Relaxed structures: GaAs0.875P0.125/GaAs0.75P0.25 on AlAs(001)

Each layer is strained to the substrate's lattice, and an alloy is one quasirandom cell.

A superlattice of the two layers (As39Ga48P9), relaxed in r2SCAN:
96
Lattice="8.0115 0 0 0 8.0115 0 0 0 33.3594" pbc="T T T"
Ga 7.966 4.01 0.748
Ga 4.051 4.051 0.71
Ga 4.019 7.964 0.656
Ga 8 8.008 0.692
As 2.01 4.013 2.087
P 6.001 4.015 2.094
As 2.011 8.004 2.069
As 6.001 8.004 2.092
Ga 6.001 2.048 3.448
Ga 2.009 2.002 3.479
Ga 2.002 6.009 3.489
Ga 6.009 5.964 3.46
As 4.012 2.009 4.877
As 8.004 2.009 4.879
As 4.012 6.002 4.878
As 8.005 6.002 4.88
Ga 4.012 0 6.277
Ga 0.001 4.012 6.298
Ga 4.004 4.005 6.287
Ga 8.005 8.004 6.289
As 2.011 4.013 7.699
As 6.001 4.013 7.697
As 2.011 8.003 7.697
As 6.001 8.004 7.696
Ga 2.005 2.009 9.093
Ga 6.006 2.002 9.085
Ga 2.049 6.001 9.13
Ga 5.964 6.009 9.119
As 4.012 2.009 10.492
As 8.005 2.01 10.491
P 4.014 6.002 10.49
As 8.006 6.002 10.488
Ga 4.007 7.966 11.839
Ga 7.966 4.009 11.909
Ga 4.051 4.051 11.871
Ga 0 8.009 11.877
As 2.01 4.013 13.251
P 6.001 4.015 13.252
As 2.011 8.004 13.27
As 6 8.005 13.256
Ga 6.001 2.051 14.61
Ga 6.008 5.963 14.622
Ga 2.009 2.016 14.661
Ga 2.002 5.996 14.67
As 4.021 2.021 16.048
As 7.996 2.021 16.049
As 4.02 5.991 16.049
As 7.997 5.99 16.05
Ga 4.015 0.001 17.426
Ga 8.002 8.005 17.436
Ga 4.049 4.006 17.48
Ga 7.966 4.012 17.492
P 6 4.013 18.84
As 2.011 8.005 18.839
As 6.001 8.004 18.837
As 2.01 4.013 18.856
Ga 2.007 2.003 20.241
Ga 6.004 2.048 20.178
Ga 5.964 5.964 20.214
Ga 2.053 6.009 20.275
As 4.029 2.009 21.615
As 7.988 2.011 21.609
P 4.032 6.002 21.612
As 7.991 6.002 21.605
Ga 7.963 4.01 23.016
Ga 4.055 4.051 22.982
Ga 4.062 7.965 22.975
Ga 7.955 8.008 23.002
As 2.01 4.014 24.351
P 6.002 4.015 24.355
As 2.008 8.004 24.35
P 6.003 8.003 24.353
Ga 2.009 2.01 25.748
Ga 6.002 2.002 25.664
Ga 6.009 6.01 25.677
Ga 2.002 6.003 25.76
As 4.03 2.01 27.118
As 7.988 2.009 27.12
As 4.029 6.002 27.12
As 7.988 6.002 27.122
Ga 4.015 0.001 28.506
Ga 4.06 4.005 28.538
Ga 7.956 4.012 28.549
Ga 8.002 8.005 28.517
As 2.01 4.012 29.895
P 6 4.013 29.914
As 2.01 8.005 29.916
As 6.001 8.005 29.918
Ga 2.005 2.016 31.301
Ga 6.005 2.05 31.255
Ga 2.05 5.995 31.332
Ga 5.964 5.963 31.289
As 4.021 2.019 32.682
As 7.995 2.021 32.679
P 4.022 5.99 32.677
As 7.998 5.99 32.674
